Computed properties of Sr2CuO2I (R-3m)

This crystal was built from Sr2AgO2Br (R-3m; itself a constructed crystal) by replacing Br by I, then replacing Ag by Cu.

Structure relaxed by PBEsol in the program VASP. Also run on that structure: G0W0@r2SCAN (VASP). Relaxed separately: the machine-learned potential SevenNet-l3i5.

Computing times, on virtual CPUs of a shared Intel Xeon server
Method | k-points | One run
PBEsol (VASP) | 7×7×7 | 2.4 min on 1 CPU
r2SCAN (VASP) | 7×7×7 | 3.6 min on 4 CPUs
MGGAC (VASP) | 7×7×7 | 19 min on 1 CPU
HSEsol (VASP) | 4×4×4 | 3.7 min on 16 CPUs
HSE06 (VASP) | 4×4×4 | 4.2 min on 16 CPUs
G0W0@r2SCAN (VASP) | 4×4×4 | 30 min on 16 CPUs
evGW@r2SCAN (VASP) | 3×3×3 | 15 min on 16 CPUs
SevenNet-l3i5 | n/a | under 1 s on 1 CPU
One run is the wall time to compute the 6-atom cell from scratch, at fixed geometry with those k-points, plus any analysis of its bands, orbitals and charges, which differs between methods.

The G0W0@r2SCAN gap is rough, as its basis and k-mesh aren't fully converged. Spin-orbit coupling is left out of the properties listed below, though the crystal holds I. The formation energy's elemental references include the I2 molecule.

Property | Method and value
Band gap (eV) | PBEsol gives 2.43, G0W0@r2SCAN gives 3.69
Formation energy (eV/atom) | PBEsol gives −2.046, SevenNet-l3i5 gives −1.990
Volume per atom (Å³) | PBEsol gives 23.36, SevenNet-l3i5 gives 24.61
Mean static permittivity | PBEsol gives 8.1

In PBEsol the gap is nearly direct; the valence edge is mainly Cu d and O p. evGW@r2SCAN tends to overestimate gaps. The self-consistent evGW@r2SCAN in the program VASP gives a band gap of 4.92 eV.

At 0 K, PBEsol finds no imaginary vibration at the zone centre.

The crystal is trigonal (R-3m). Its primitive cell in JSON:
{"lattice_angstrom": [[2.0328, 3.5208, 0.0], [-2.0328, 3.5208, 0.0], [0.0, -2.3472, 9.7917]], "species": ["O", "O", "I", "Sr", "Sr", "Cu"], "fractional": [[0.0611, 0.0611, 0.1832], [0.9389, 0.9389, 0.8168], [0.5, 0.5, 0.5], [0.2517, 0.2517, 0.755], [0.7483, 0.7483, 0.245], [0.0, 0.0, 0.0]]}